Relaxed structures from a DFT study of these cases:
- trimethoxy(phenyl)silane adsorbed on amorphous Al2O3 with 7.2 OH per nm²
- the reaction O-H* + SiPh(OMe)3 → O-SiPh(OMe)2* + MeOH (SiPh(OMe)3 = trimethoxy(phenyl)silane) on amorphous Al2O3 with 7.2 OH per nm²
- the reaction SiPh(OMe)3 → SiPh(OMe)2* + OMe* (SiPh(OMe)3 = trimethoxy(phenyl)silane) on amorphous Al2O3 with 7.2 OH per nm²

They can include metastable forms and reference structures, such as a clean host or a free molecule. Learned potentials proposed many of the starting structures, and made any amorphous part.

A slab (Al72C9H42O125Si), relaxed in r2SCAN+rVV10 with the first 104 atoms held:
249
Lattice="14.9465 0 0 -0.4733 14.8365 0 0 0 35" pbc="T T F"
H 10.179 3.767 6
H 2.469 11.185 6
H 1.038 0.044 6.198
H 8.275 7.462 6.198
H 3.041 3.541 6.731
H 10.277 10.959 6.731
O 0.355 0.411 6.761
O 10.582 3.503 6.828
O 7.592 7.829 6.761
O 2.872 10.921 6.828
H 12.92 3.476 7.071
H 5.21 10.894 7.071
O 3.419 3.941 7.52
O 10.655 11.36 7.52
H 5.532 0.909 7.611
H 12.769 8.327 7.611
O 12.959 4.206 7.703
H 6.51 6.627 7.696
O 5.249 11.624 7.703
H 13.746 14.045 7.696
O 0.908 3.279 7.923
O 9.609 5.759 7.856
O 8.144 10.697 7.923
O 1.899 13.177 7.856
O 2.869 1.349 8.008
O 5.553 1.782 8.013
O 10.106 8.767 8.008
O 12.79 9.2 8.013
O 9.796 0.95 8.106
Al 0.861 1.464 8.097
Al 9.611 2.621 8.104
O 7.967 3.343 8.13
Al 11.228 4.802 8.081
O 2.086 8.368 8.106
Al 8.097 8.882 8.097
Al 1.901 10.039 8.104
O 0.257 10.761 8.13
Al 3.518 12.22 8.081
O 6.422 5.827 8.281
O 13.659 13.245 8.281
Al 8.092 5.105 8.485
Al 0.382 12.523 8.485
Al 4.02 2.601 8.626
O 11.853 6.381 8.639
Al 11.257 10.019 8.626
O 4.143 13.8 8.639
O 14.058 1.818 8.656
O 6.348 9.236 8.656
Al 2.06 4.405 8.78
Al 10.14 7.227 8.85
Al 9.296 11.824 8.78
Al 2.43 14.646 8.85
Al 14.329 3.702 8.858
Al 6.62 11.12 8.858
O 3.364 5.818 9.201
O 10.6 13.236 9.201
Al 6.812 2.434 9.336
O 10.482 3.667 9.326
Al 14.048 9.853 9.336
O 2.772 11.086 9.326
Al 10.332 0.011 9.432
O 1.192 0.202 9.424
Al 2.622 7.429 9.432
O 8.428 7.62 9.424
O 5.396 3.583 9.509
O 0.506 5.039 9.528
Al 5.085 5.312 9.5
O 12.633 11.001 9.509
O 7.743 12.458 9.528
Al 12.322 12.73 9.5
O 2.82 3.28 9.972
O 10.057 10.698 9.972
Al 12.64 7.015 10.114
Al 4.93 14.433 10.114
O 6.635 0.832 10.174
Al 13.199 1.684 10.16
O 8.344 5.219 10.245
O 13.872 8.251 10.174
Al 5.489 9.102 10.16
O 0.634 12.638 10.245
O 11.574 0.961 10.329
O 3.864 8.38 10.329
O 13.266 3.426 10.36
O 5.556 10.844 10.36
O 3.74 0.205 10.503
O 10.977 7.623 10.503
O 8.234 2.634 10.619
O 0.524 10.052 10.619
Al 7.493 6.852 10.739
O 1.411 7.275 10.674
Al -0.216 14.27 10.739
O 8.648 14.694 10.674
Al 9.451 3.925 10.782
Al 1.741 11.344 10.782
O 5.783 6.028 10.955
O 13.02 13.446 10.955
O 13.334 5.786 11.122
O 5.624 13.205 11.122
Al 0.322 5.853 11.183
Al 7.559 13.271 11.183
O 14.385 0.993 11.252
O 6.675 8.411 11.252
Al 7.978 1.094 11.604
Al 0.268 8.512 11.604
Al 2.664 3.544 11.644
Al 9.894 10.976 11.644
Al 12.505 4.333 11.703
Al 4.812 11.742 11.722
O 3.004 11.902 11.947
O 10.702 4.451 11.956
Al 2.929 0.394 12.085
Al 11.048 0.905 12.075
Al 10.182 7.834 12.092
Al 3.343 8.349 12.079
O 1.129 4.362 12.199
O 8.62 6.95 12.203
O 8.362 11.804 12.205
O 0.896 14.356 12.218
O 4.008 4.331 12.506
O 11.244 11.757 12.497
O 9.548 1.704 12.554
O 2.843 2.086 12.577
O 0.146 6.916 12.621
O 1.844 9.124 12.566
O 4.658 9.47 12.649
O 10.069 9.527 12.586
O 7.386 14.34 12.615
O 12.35 2.028 12.671
Al 5.182 5.762 12.677
Al 12.421 13.165 12.69
O 6.627 1.678 12.763
O 13.889 9.116 12.785
Al 13.95 1.237 12.896
Al 6.249 8.655 12.903
O 3.72 6.921 13.052
O 10.94 14.329 13.068
O 11.388 7.204 13.184
O 3.629 14.554 13.202
O 6.637 4.763 13.299
O 13.896 12.194 13.329
O 12.688 4.52 13.515
O 6.231 7.055 13.52
O 5.02 11.969 13.532
O 13.45 14.485 13.528
Al 7.841 6.292 13.711
Al 0.098 13.714 13.722
Al 5.403 0.749 13.772
Al 6.583 3.114 13.757
Al 10.806 4.862 13.825
Al 12.664 8.213 13.795
Al 13.901 10.536 13.843
Al 3.209 12.377 13.815
Al 0.676 3.834 13.88
Al 7.901 11.275 13.888
O 14.471 2.51 13.96
Al 3.653 3.431 14.049
O 6.779 9.931 13.958
Al 10.906 10.839 14.036
Al 9.513 2.032 14.28
Al 0.34 6.883 14.326
Al 1.794 9.506 14.306
Al 7.558 14.271 14.314
O 9.135 5.226 14.352
Al 4.845 10.261 14.423
O 1.441 12.631 14.362
O 5.049 2.439 14.486
Al 12.555 2.788 14.459
O 12.31 9.883 14.506
O 3.091 10.645 14.518
O 10.789 3.162 14.552
O 8.078 2.986 14.744
H 1.04 11.71 14.655
O 2.049 3.101 14.793
H 8.49 3.954 14.75
O 0.108 5.202 14.807
O 0.39 10.378 14.806
O 9.291 10.556 14.793
O 9.469 0.342 14.865
O 3.932 5.077 14.915
Al 3.502 6.999 14.915
O 13.627 7.216 14.926
O 8.487 7.488 14.944
O 1.786 7.768 14.875
O 11.212 12.499 14.904
O 7.363 12.623 14.87
Al 10.723 14.382 14.937
O 5.927 14.671 14.897
O 1.265 0.042 14.958
Al 13.155 5.433 15.093
O 4.58 8.536 15.137
O 12.286 1.089 15.186
O 11.396 5.727 15.366
Al 5.496 12.919 15.418
O 3.701 13.193 15.422
Al 1.553 1.621 15.683
Al 8.795 9.058 15.65
Al 9.803 6.455 15.781
O 13.116 3.777 15.949
H 3.93 5.049 15.89
H 11.269 12.427 15.872
Al 2.114 13.901 15.87
O 5.402 11.134 15.961
H 12.619 0.974 16.084
H 4.853 8.454 16.059
H 13.929 3.392 16.339
O 10.312 8.262 16.259
H 6.2 10.699 16.325
O 3.016 0.816 16.387
O 3.594 6.699 16.684
O 10.75 14.064 16.69
H 3.892 1.023 16.75
H 8.018 2.041 16.836
O 0.366 2.202 16.817
O 7.645 9.604 16.844
H 10.982 8.541 16.881
H 5.725 3.131 17.028
H 10.258 3.013 17.157
O 9.082 5.847 17.23
H 2.966 7.148 17.248
H 7.589 12.087 17.296
O 1.437 13.233 17.31
O 6.063 13.5 17.291
H 10.279 14.65 17.283
O 5.498 1.123 17.433
H 1.34 12.285 17.394
H 7.393 8.945 17.496
H 0.164 1.641 17.567
C 8.61 1.732 17.689
H 9.507 5.17 17.753
C 9.869 2.294 17.873
C 5.417 2.497 17.859
C 6.855 12.481 17.991
H 4.385 2.721 18.134
Si 6.437 0.057 18.246
H 6.186 11.698 18.336
C 8.098 0.786 18.585
H 6.063 2.693 18.717
H 7.371 12.931 18.838
C 10.635 1.919 18.972
H 3.35 14.114 18.966
H 11.616 2.355 19.117
H 4.191 12.7 19.625
C 8.879 0.434 19.695
C 4.048 13.777 19.737
O 5.312 14.451 19.661
C 10.136 0.994 19.885
H 8.022 14.564 20.423
H 10.729 0.709 20.745
H 3.622 13.981 20.718

A slab (Al72C9H42O125Si), relaxed in r2SCAN+rVV10 with the first 104 atoms held:
249
Lattice="14.9465 0 0 -0.4733 14.8365 0 0 0 35" pbc="T T F"
H 10.179 3.767 6
H 2.469 11.185 6
H 1.038 0.044 6.198
H 8.275 7.462 6.198
H 3.041 3.541 6.731
H 10.277 10.959 6.731
O 0.355 0.411 6.761
O 10.582 3.503 6.828
O 7.592 7.829 6.761
O 2.872 10.921 6.828
H 12.92 3.476 7.071
H 5.21 10.894 7.071
O 3.419 3.941 7.52
O 10.655 11.36 7.52
H 5.532 0.909 7.611
H 12.769 8.327 7.611
O 12.959 4.206 7.703
H 6.51 6.627 7.696
O 5.249 11.624 7.703
H 13.746 14.045 7.696
O 0.908 3.279 7.923
O 9.609 5.759 7.856
O 8.144 10.697 7.923
O 1.899 13.177 7.856
O 2.869 1.349 8.008
O 5.553 1.782 8.013
O 10.106 8.767 8.008
O 12.79 9.2 8.013
O 9.796 0.95 8.106
Al 0.861 1.464 8.097
Al 9.611 2.621 8.104
O 7.967 3.343 8.13
Al 11.228 4.802 8.081
O 2.086 8.368 8.106
Al 8.097 8.882 8.097
Al 1.901 10.039 8.104
O 0.257 10.761 8.13
Al 3.518 12.22 8.081
O 6.422 5.827 8.281
O 13.659 13.245 8.281
Al 8.092 5.105 8.485
Al 0.382 12.523 8.485
Al 4.02 2.601 8.626
O 11.853 6.381 8.639
Al 11.257 10.019 8.626
O 4.143 13.8 8.639
O 14.058 1.818 8.656
O 6.348 9.236 8.656
Al 2.06 4.405 8.78
Al 10.14 7.227 8.85
Al 9.296 11.824 8.78
Al 2.43 14.646 8.85
Al 14.329 3.702 8.858
Al 6.62 11.12 8.858
O 3.364 5.818 9.201
O 10.6 13.236 9.201
Al 6.812 2.434 9.336
O 10.482 3.667 9.326
Al 14.048 9.853 9.336
O 2.772 11.086 9.326
Al 10.332 0.011 9.432
O 1.192 0.202 9.424
Al 2.622 7.429 9.432
O 8.428 7.62 9.424
O 5.396 3.583 9.509
O 0.506 5.039 9.528
Al 5.085 5.312 9.5
O 12.633 11.001 9.509
O 7.743 12.458 9.528
Al 12.322 12.73 9.5
O 2.82 3.28 9.972
O 10.057 10.698 9.972
Al 12.64 7.015 10.114
Al 4.93 14.433 10.114
O 6.635 0.832 10.174
Al 13.199 1.684 10.16
O 8.344 5.219 10.245
O 13.872 8.251 10.174
Al 5.489 9.102 10.16
O 0.634 12.638 10.245
O 11.574 0.961 10.329
O 3.864 8.38 10.329
O 13.266 3.426 10.36
O 5.556 10.844 10.36
O 3.74 0.205 10.503
O 10.977 7.623 10.503
O 8.234 2.634 10.619
O 0.524 10.052 10.619
Al 7.493 6.852 10.739
O 1.411 7.275 10.674
Al -0.216 14.27 10.739
O 8.648 14.694 10.674
Al 9.451 3.925 10.782
Al 1.741 11.344 10.782
O 5.783 6.028 10.955
O 13.02 13.446 10.955
O 13.334 5.786 11.122
O 5.624 13.205 11.122
Al 0.322 5.853 11.183
Al 7.559 13.271 11.183
O 14.385 0.993 11.252
O 6.675 8.411 11.252
Al 7.978 1.094 11.604
Al 0.268 8.512 11.604
Al 2.661 3.553 11.644
Al 9.897 10.966 11.647
Al 12.511 4.332 11.701
Al 4.804 11.746 11.7
O 10.707 4.456 11.955
O 3 11.883 11.951
Al 2.937 0.411 12.087
Al 11.045 0.914 12.085
Al 10.175 7.828 12.088
Al 3.349 8.338 12.083
O 1.124 4.374 12.192
O 8.619 6.929 12.21
O 8.362 11.804 12.186
O 0.904 14.355 12.215
O 4.001 4.339 12.506
O 11.23 11.767 12.521
O 9.548 1.701 12.569
O 2.813 2.097 12.577
O 0.146 6.922 12.62
O 1.849 9.118 12.563
O 10.032 9.511 12.571
O 7.374 14.34 12.613
O 12.358 2.02 12.684
Al 5.189 5.75 12.69
O 4.662 9.463 12.666
Al 12.425 13.175 12.692
O 6.633 1.693 12.771
O 13.877 9.117 12.773
Al 13.961 1.239 12.894
Al 6.256 8.66 12.899
O 3.729 6.922 13.067
O 10.951 14.333 13.072
O 11.383 7.202 13.18
O 3.658 14.604 13.186
O 6.644 4.769 13.326
O 13.885 12.193 13.324
O 12.701 4.52 13.507
O 6.236 7.069 13.534
O 4.999 11.953 13.511
O 13.464 14.489 13.536
Al 7.826 6.294 13.717
Al 0.108 13.711 13.716
Al 5.412 0.79 13.785
Al 6.645 3.111 13.833
Al 10.841 4.849 13.816
Al 12.658 8.215 13.786
Al 13.894 10.534 13.831
Al 3.138 12.293 13.805
Al 0.682 3.837 13.872
Al 7.922 11.274 13.863
O 14.486 2.505 13.956
O 6.793 9.931 13.961
Al 3.67 3.438 14.055
Al 10.928 10.895 14.076
Al 9.477 2.059 14.312
O 9.115 5.163 14.336
Al 0.342 6.882 14.324
Al 1.789 9.475 14.303
O 1.41 12.59 14.331
Al 7.56 14.302 14.314
O 5.059 2.455 14.499
Al 12.552 2.755 14.479
O 10.799 3.167 14.547
O 12.305 9.891 14.497
Al 4.855 10.213 14.46
O 3.097 10.6 14.531
H 8.693 4.264 14.663
H 0.997 11.68 14.65
O 8.073 2.927 14.802
O 2.054 3.123 14.795
O 0.112 5.205 14.799
O 0.386 10.352 14.783
O 9.308 10.589 14.779
O 7.345 12.629 14.804
O 1.315 0.035 14.947
O 9.481 0.331 14.865
O 3.966 5.086 14.914
Al 3.508 6.982 14.936
O 13.627 7.22 14.918
O 8.571 7.472 14.924
O 1.792 7.755 14.879
Al 10.738 14.421 14.932
O 5.907 14.637 14.917
O 11.267 12.564 14.955
Al 13.171 5.43 15.079
Al 5.458 12.854 15.098
O 12.287 1.071 15.245
O 4.604 8.52 15.176
O 11.4 5.746 15.337
O 3.686 13.166 15.349
Al 8.795 9.081 15.624
Al 1.529 1.639 15.661
O 13.133 3.784 15.931
H 4.011 5.036 15.887
Al 9.903 6.56 15.857
O 5.415 11.208 15.943
H 11.464 12.409 15.897
Al 2.165 13.941 15.858
H 4.932 8.402 16.076
H 12.452 1.071 16.23
O 3.056 0.888 16.335
H 13.957 3.399 16.306
O 10.327 8.344 16.275
H 6.224 10.823 16.342
O 3.598 6.676 16.694
O 0.329 2.173 16.788
H 10.998 8.743 16.837
O 7.612 9.627 16.774
O 10.503 14.202 16.753
H 9.616 14.472 17.017
H 3.619 1.176 17.053
H -0.226 10.711 17.098
H 14.75 1.496 17.228
O 9.213 5.932 17.295
H 3.033 7.153 17.298
H 13.997 13.027 17.304
O 1.462 13.26 17.269
C 13.746 10.923 17.52
H 9.38 5.034 17.576
H 7.462 9.098 17.559
C 13.311 12.243 17.612
H 1.824 12.468 17.665
O 12.686 0.815 17.867
H 13.295 8.861 17.923
C 12.939 9.885 17.971
H 12.729 2.857 18.075
C 12.049 12.555 18.135
C 11.682 10.173 18.499
Si 11.427 14.287 18.518
C 11.238 11.491 18.559
C 12.734 1.978 18.716
H 11.055 9.379 18.892
H 10.254 11.697 18.971
O 9.86 14.493 19.024
H 13.636 1.971 19.331
H 11.866 2.014 19.376
H 14.104 14.634 19.513
O 12.1 14.391 20.069
C 13.476 14.203 20.305
H 13.727 13.138 20.376
H 8.338 14.625 20.365
C 9.428 14.575 20.374
H 10.299 0.627 20.867
H 9.747 13.702 20.947
H 13.74 14.685 21.249

A slab (Al72C8H38O124Si), relaxed in r2SCAN+rVV10 with the first 104 atoms held:
243
Lattice="14.9465 0 0 -0.4733 14.8365 0 0 0 35" pbc="T T F"
H 10.179 3.767 6
H 2.469 11.185 6
H 1.038 0.044 6.199
H 8.275 7.462 6.199
H 3.041 3.541 6.731
H 10.277 10.959 6.731
O 0.355 0.411 6.761
O 10.582 3.503 6.829
O 7.592 7.829 6.761
O 2.872 10.921 6.829
H 12.92 3.476 7.071
H 5.21 10.895 7.071
O 3.419 3.941 7.52
O 10.655 11.36 7.52
H 5.532 0.909 7.611
H 12.769 8.327 7.611
O 12.959 4.206 7.703
H 6.51 6.627 7.696
O 5.249 11.624 7.703
H 13.746 14.045 7.696
O 0.907 3.279 7.923
O 9.609 5.759 7.856
O 8.144 10.697 7.923
O 1.899 13.177 7.856
O 2.869 1.349 8.008
O 5.553 1.782 8.013
O 10.105 8.767 8.008
O 12.79 9.2 8.013
O 9.796 0.95 8.106
Al 0.861 1.464 8.097
Al 9.611 2.621 8.104
O 7.967 3.343 8.13
Al 11.228 4.802 8.081
O 2.086 8.368 8.106
Al 8.097 8.883 8.097
Al 1.901 10.039 8.104
O 0.257 10.761 8.13
Al 3.518 12.22 8.081
O 6.423 5.827 8.281
O 13.659 13.245 8.281
Al 8.091 5.105 8.485
Al 0.382 12.523 8.485
Al 4.02 2.601 8.626
O 11.853 6.381 8.639
Al 11.257 10.019 8.626
O 4.143 13.8 8.639
O 14.057 1.818 8.656
O 6.348 9.236 8.656
Al 2.06 4.405 8.78
Al 10.14 7.227 8.85
Al 9.296 11.824 8.78
Al 2.43 14.646 8.85
Al 14.329 3.701 8.858
Al 6.619 11.12 8.858
O 3.364 5.818 9.201
O 10.6 13.236 9.201
Al 6.812 2.434 9.336
O 10.482 3.667 9.326
Al 14.049 9.853 9.336
O 2.772 11.086 9.326
Al 10.332 0.011 9.432
O 1.192 0.202 9.424
Al 2.622 7.429 9.432
O 8.428 7.62 9.424
O 5.396 3.583 9.509
O 0.506 5.039 9.528
Al 5.085 5.312 9.5
O 12.633 11.001 9.509
O 7.743 12.458 9.528
Al 12.322 12.73 9.5
O 2.82 3.28 9.972
O 10.057 10.698 9.972
Al 12.64 7.015 10.114
Al 4.93 14.433 10.114
O 6.635 0.832 10.174
Al 13.199 1.684 10.16
O 8.344 5.219 10.245
O 13.872 8.251 10.174
Al 5.489 9.102 10.16
O 0.634 12.638 10.245
O 11.574 0.961 10.329
O 3.864 8.38 10.329
O 13.266 3.426 10.36
O 5.556 10.844 10.36
O 3.74 0.205 10.503
O 10.977 7.623 10.503
O 8.234 2.634 10.619
O 0.524 10.053 10.619
Al 7.493 6.852 10.739
O 1.411 7.275 10.674
Al -0.217 14.27 10.739
O 8.648 14.694 10.674
Al 9.451 3.925 10.781
Al 1.741 11.344 10.781
O 5.783 6.028 10.955
O 13.02 13.446 10.955
O 13.334 5.786 11.122
O 5.624 13.205 11.122
Al 0.323 5.853 11.183
Al 7.559 13.271 11.183
O 14.385 0.993 11.252
O 6.675 8.411 11.252
Al 7.978 1.094 11.604
Al 0.268 8.512 11.604
Al 2.656 3.55 11.641
Al 9.89 10.976 11.644
Al 12.512 4.328 11.7
Al 4.816 11.735 11.731
O 10.711 4.451 11.953
O 3.002 11.881 11.964
Al 2.933 0.407 12.083
Al 11.05 0.917 12.085
Al 10.185 7.832 12.095
Al 3.35 8.358 12.084
O 1.117 4.371 12.188
O 8.638 6.918 12.174
O 8.355 11.797 12.205
O 0.905 14.345 12.205
O 3.988 4.35 12.5
O 11.232 11.747 12.512
O 9.55 1.697 12.574
O 2.81 2.095 12.572
O 0.153 6.921 12.627
O 1.845 9.129 12.568
O 4.661 9.502 12.64
O 10.048 9.527 12.598
O 7.382 14.345 12.615
O 6.617 1.706 12.736
O 12.364 2.043 12.666
Al 5.187 5.752 12.691
Al 12.413 13.159 12.683
O 13.891 9.122 12.778
Al 13.953 1.237 12.898
Al 6.232 8.654 12.897
O 3.756 6.949 13.072
O 10.96 14.333 13.068
O 11.414 7.207 13.157
O 3.657 14.598 13.175
O 6.643 4.755 13.304
O 13.877 12.188 13.33
O 12.7 4.524 13.515
O 6.266 7.061 13.536
O 13.461 14.481 13.528
O 5.006 11.968 13.563
Al 5.412 0.793 13.744
Al 7.85 6.256 13.661
Al 0.104 13.705 13.698
Al 6.64 3.1 13.82
Al 10.833 4.836 13.812
Al 12.682 8.206 13.781
Al 13.877 10.532 13.842
Al 3.155 12.308 13.822
Al 0.682 3.844 13.867
Al 7.894 11.28 13.891
O 14.495 2.5 13.973
Al 3.669 3.448 14.048
O 6.785 9.918 13.963
Al 10.861 10.799 14.046
Al 9.481 2.042 14.317
O 9.101 5.098 14.287
Al 0.367 6.881 14.333
Al 1.78 9.487 14.309
Al 7.569 14.305 14.316
O 1.4 12.591 14.35
O 5.05 2.452 14.487
Al 12.562 2.788 14.47
O 12.29 9.866 14.497
Al 4.874 10.238 14.466
O 10.801 3.154 14.551
H 8.679 4.212 14.623
O 3.102 10.596 14.555
H 0.981 11.672 14.649
O 8.055 2.882 14.804
O 2.055 3.128 14.787
O 0.113 5.204 14.801
O 8.698 7.426 14.781
O 0.372 10.362 14.807
O 9.233 10.504 14.827
O 7.346 12.645 14.829
O 1.311 0.058 14.899
O 9.504 0.323 14.886
O 3.983 5.093 14.9
O 13.644 7.221 14.922
O 1.82 7.767 14.879
O 11.118 12.469 14.916
Al 10.74 14.385 14.939
O 5.919 14.699 14.892
Al 3.554 7.015 14.96
Al 13.168 5.447 15.083
O 12.328 1.091 15.179
O 4.67 8.54 15.175
O 11.382 5.768 15.325
Al 5.445 12.957 15.263
O 3.643 13.202 15.361
Al 1.498 1.647 15.634
Al 8.64 8.982 15.588
H 5.391 8.368 15.809
O 13.108 3.809 15.942
H 4.084 5.041 15.867
Al 9.883 6.547 15.87
H 11.172 12.389 15.882
Al 2.105 13.937 15.857
H 12.821 0.918 15.99
O 5.439 11.163 15.959
O 2.968 0.872 16.402
H 13.904 3.419 16.359
O 10.125 8.32 16.468
O 7.211 8.973 16.594
O 3.624 6.635 16.693
O 10.84 14.071 16.698
O 0.277 2.164 16.762
H 3.62 1.201 17.018
H 8.587 12.522 17.088
O 9.135 5.843 17.247
H 3.162 10.61 17.173
O 5.761 13.11 17.193
H 3.471 7.326 17.336
H 10.469 8.594 17.32
H 1.045 12.396 17.288
O 1.398 13.284 17.288
H 10.489 14.726 17.301
H 9.151 4.897 17.38
H 7.33 8.458 17.398
H 6.609 0.262 17.461
Si 5.836 11.438 17.512
H 0.237 1.736 17.619
C 8.624 11.813 17.909
C 5.983 14.212 18.074
C 3.337 10.688 18.25
H 10.729 12.089 18.167
C 7.462 11.163 18.341
O 4.726 10.872 18.535
C 9.853 11.549 18.506
H 2.772 11.535 18.638
H 3.013 9.771 18.744
H 6.868 14.025 18.685
H 5.113 14.343 18.719
C 7.561 10.265 19.413
C 9.938 10.627 19.544
H 6.668 9.767 19.775
C 8.788 9.991 20.003
H 10.895 10.421 20.011
H 8.847 9.284 20.822

A slab (Al72C8H38O124Si), relaxed in r2SCAN+rVV10 with the first 104 atoms held:
243
Lattice="14.9465 0 0 -0.4733 14.8365 0 0 0 35" pbc="T T F"
H 10.179 3.767 6
H 2.469 11.185 6
H 1.038 0.044 6.198
H 8.275 7.462 6.198
H 3.041 3.541 6.731
H 10.277 10.959 6.731
O 0.355 0.411 6.761
O 10.582 3.503 6.828
O 7.592 7.829 6.761
O 2.872 10.921 6.828
H 12.92 3.476 7.071
H 5.21 10.894 7.071
O 3.419 3.941 7.52
O 10.655 11.36 7.52
H 5.532 0.909 7.611
H 12.769 8.327 7.611
O 12.959 4.206 7.703
H 6.51 6.627 7.696
O 5.249 11.624 7.703
H 13.746 14.045 7.696
O 0.908 3.279 7.923
O 9.609 5.759 7.856
O 8.144 10.697 7.923
O 1.899 13.177 7.856
O 2.869 1.349 8.008
O 5.553 1.782 8.013
O 10.106 8.767 8.008
O 12.79 9.2 8.013
O 9.796 0.95 8.106
Al 0.861 1.464 8.097
Al 9.611 2.621 8.104
O 7.967 3.343 8.13
Al 11.228 4.802 8.081
O 2.086 8.368 8.106
Al 8.097 8.882 8.097
Al 1.901 10.039 8.104
O 0.257 10.761 8.13
Al 3.518 12.22 8.081
O 6.422 5.827 8.281
O 13.659 13.245 8.281
Al 8.092 5.105 8.485
Al 0.382 12.523 8.485
Al 4.02 2.601 8.626
O 11.853 6.381 8.639
Al 11.257 10.019 8.626
O 4.143 13.8 8.639
O 14.058 1.818 8.656
O 6.348 9.236 8.656
Al 2.06 4.405 8.78
Al 10.14 7.227 8.85
Al 9.296 11.824 8.78
Al 2.43 14.646 8.85
Al 14.329 3.702 8.858
Al 6.62 11.12 8.858
O 3.364 5.818 9.201
O 10.6 13.236 9.201
Al 6.812 2.434 9.336
O 10.482 3.667 9.326
Al 14.048 9.853 9.336
O 2.772 11.086 9.326
Al 10.332 0.011 9.432
O 1.192 0.202 9.424
Al 2.622 7.429 9.432
O 8.428 7.62 9.424
O 5.396 3.583 9.509
O 0.506 5.039 9.528
Al 5.085 5.312 9.5
O 12.633 11.001 9.509
O 7.743 12.458 9.528
Al 12.322 12.73 9.5
O 2.82 3.28 9.972
O 10.057 10.698 9.972
Al 12.64 7.015 10.114
Al 4.93 14.433 10.114
O 6.635 0.832 10.174
Al 13.199 1.684 10.16
O 8.344 5.219 10.245
O 13.872 8.251 10.174
Al 5.489 9.102 10.16
O 0.634 12.638 10.245
O 11.574 0.961 10.329
O 3.864 8.38 10.329
O 13.266 3.426 10.36
O 5.556 10.844 10.36
O 3.74 0.205 10.503
O 10.977 7.623 10.503
O 8.234 2.634 10.619
O 0.524 10.052 10.619
Al 7.493 6.852 10.739
O 1.411 7.275 10.674
Al -0.216 14.27 10.739
O 8.648 14.694 10.674
Al 9.451 3.925 10.781
Al 1.741 11.344 10.781
O 5.783 6.028 10.955
O 13.02 13.446 10.955
O 13.334 5.786 11.122
O 5.624 13.205 11.122
Al 0.322 5.853 11.183
Al 7.559 13.271 11.183
O 14.385 0.993 11.252
O 6.675 8.411 11.252
Al 7.978 1.094 11.604
Al 0.268 8.512 11.604
Al 2.656 3.55 11.641
Al 9.89 10.976 11.644
Al 12.512 4.328 11.7
Al 4.816 11.735 11.73
O 10.711 4.451 11.953
O 3.002 11.881 11.964
Al 2.933 0.407 12.082
Al 11.05 0.918 12.085
Al 10.185 7.831 12.095
Al 3.35 8.358 12.084
O 1.117 4.371 12.188
O 8.638 6.918 12.174
O 8.355 11.797 12.204
O 0.905 14.345 12.205
O 3.987 4.35 12.5
O 11.232 11.747 12.513
O 9.55 1.697 12.574
O 2.811 2.095 12.571
O 0.153 6.921 12.627
O 1.845 9.129 12.568
O 4.661 9.503 12.639
O 10.049 9.527 12.598
O 7.382 14.345 12.615
O 6.616 1.705 12.735
O 12.364 2.044 12.666
Al 5.187 5.752 12.691
Al 12.413 13.159 12.683
O 13.891 9.122 12.778
Al 13.952 1.238 12.898
Al 6.232 8.654 12.898
O 3.756 6.95 13.072
O 10.96 14.333 13.068
O 11.414 7.206 13.157
O 3.656 14.597 13.175
O 6.642 4.755 13.304
O 13.876 12.188 13.33
O 12.699 4.524 13.515
O 6.266 7.061 13.536
O 13.461 14.481 13.528
O 5.006 11.968 13.563
Al 5.411 0.793 13.744
Al 7.85 6.255 13.661
Al 0.104 13.705 13.698
Al 6.639 3.1 13.819
Al 10.832 4.837 13.812
Al 12.682 8.206 13.781
Al 13.877 10.532 13.842
Al 3.155 12.31 13.821
Al 0.682 3.844 13.868
Al 7.893 11.28 13.891
O 14.495 2.5 13.974
Al 3.669 3.449 14.048
O 6.785 9.918 13.963
Al 10.86 10.799 14.046
Al 9.48 2.042 14.317
O 9.1 5.097 14.286
Al 0.367 6.881 14.333
Al 1.78 9.487 14.308
Al 7.568 14.305 14.316
O 1.4 12.591 14.35
O 5.049 2.452 14.487
Al 12.562 2.789 14.471
O 12.29 9.866 14.496
Al 4.873 10.238 14.466
O 10.801 3.154 14.551
H 8.678 4.211 14.622
O 3.102 10.596 14.554
H 0.981 11.672 14.648
O 8.054 2.882 14.804
O 2.055 3.128 14.787
O 0.113 5.204 14.802
O 8.699 7.426 14.781
O 0.372 10.362 14.806
O 9.232 10.505 14.827
O 7.346 12.645 14.829
O 1.31 0.058 14.899
O 9.504 0.323 14.886
O 3.982 5.093 14.9
O 13.644 7.221 14.922
O 1.82 7.767 14.879
O 11.117 12.469 14.916
Al 10.74 14.385 14.939
O 5.919 14.698 14.892
Al 3.554 7.016 14.959
Al 13.168 5.447 15.084
O 12.327 1.091 15.179
O 4.67 8.541 15.174
O 11.382 5.769 15.326
Al 5.445 12.957 15.263
O 3.643 13.202 15.361
Al 1.497 1.648 15.634
Al 8.637 8.983 15.586
H 5.393 8.37 15.808
O 13.108 3.809 15.943
H 4.082 5.041 15.867
Al 9.884 6.551 15.872
H 11.17 12.388 15.883
Al 2.103 13.936 15.857
H 12.822 0.919 15.99
O 5.438 11.162 15.959
O 2.967 0.871 16.404
H 13.905 3.419 16.359
O 10.123 8.325 16.469
O 7.206 8.97 16.59
O 3.624 6.636 16.693
O 10.837 14.072 16.698
O 0.277 2.166 16.762
H 3.625 1.202 17.013
H 8.585 12.525 17.098
H 3.165 10.567 17.177
O 5.762 13.109 17.193
O 9.137 5.85 17.251
H 3.473 7.327 17.335
H 10.459 8.598 17.325
H 1.032 12.396 17.278
O 1.395 13.281 17.285
H 10.488 14.73 17.298
H 9.154 4.904 17.388
H 7.325 8.453 17.393
H 6.608 0.262 17.46
Si 5.834 11.437 17.512
H 0.242 1.746 17.622
C 8.622 11.811 17.914
C 5.99 14.21 18.074
H 10.726 12.088 18.177
C 3.335 10.691 18.25
C 7.461 11.156 18.341
O 4.724 10.871 18.535
C 9.85 11.543 18.511
H 2.776 11.561 18.595
H 6.881 14.026 18.676
H 5.126 14.339 18.728
H 2.998 9.801 18.783
C 7.559 10.25 19.406
C 9.935 10.614 19.542
H 6.666 9.749 19.763
C 8.785 9.973 19.995
H 10.892 10.407 20.009
H 8.845 9.26 20.809
